Relaxed crystal structures

BaICl (P4/nmm), relaxed in r2SCAN+rVV10:
{"group": "P4/nmm", "origin": 2, "cell": {"a": 4.961, "c": 8.548}, "sites": [["Ba", "2c", 0.25, 0.25, 0.2191], ["I", "2c", 0.25, 0.25, 0.6392], ["Cl", "2a", 0.75, 0.25, 0]]}

BaI2 (P4/nmm), relaxed in r2SCAN+rVV10:
{"group": "P4/nmm", "origin": 2, "cell": {"a": 5.397, "c": 8.899}, "sites": [["Ba", "2c", 0.25, 0.25, 0.2456], ["I", "2c", 0.25, 0.25, 0.6352], ["I", "2a", 0.75, 0.25, 0]]}

BaHAt (P4/nmm), relaxed in r2SCAN+rVV10:
{"group": "P4/nmm", "origin": 2, "cell": {"a": 4.767, "c": 7.918}, "sites": [["Ba", "2c", 0.25, 0.25, 0.1638], ["At", "2c", 0.25, 0.25, 0.6588], ["H", "2a", 0.75, 0.25, 0]]}

BaH2 (P4/nmm), relaxed in r2SCAN+rVV10:
{"group": "P4/nmm", "origin": 2, "cell": {"a": 4.04, "c": 6.766}, "sites": [["Ba", "2c", 0.25, 0.25, 0.237], ["H", "2c", 0.25, 0.25, 0.6461], ["H", "2a", 0.75, 0.25, 0]]}

BaAtI (P4/nmm), relaxed in r2SCAN+rVV10:
{"group": "P4/nmm", "origin": 2, "cell": {"a": 5.438, "c": 9.038}, "sites": [["Ba", "2c", 0.25, 0.25, 0.2407], ["At", "2c", 0.25, 0.25, 0.636], ["I", "2a", 0.75, 0.25, 0]]}

BaHAt (Pnma), relaxed in r2SCAN+rVV10:
{"group": "Pnma", "cell": {"a": 8.436, "b": 4.619, "c": 9.862}, "sites": [["Ba", "4c", 0.3109, 0.25, 0.0651], ["H", "4c", 0.1151, 0.25, 0.4669], ["At", "4c", -0.0014, 0.25, 0.8079]]}

BaHAt (R-3m), relaxed in r2SCAN+rVV10:
{"group": "R-3m", "cell": {"a": 4.745, "c": 33.758}, "sites": [["Ba", "6c", 0, 0, 0.2804], ["H", "6c", 0, 0, 0.3599], ["At", "6c", 0, 0, 0.1163]]}
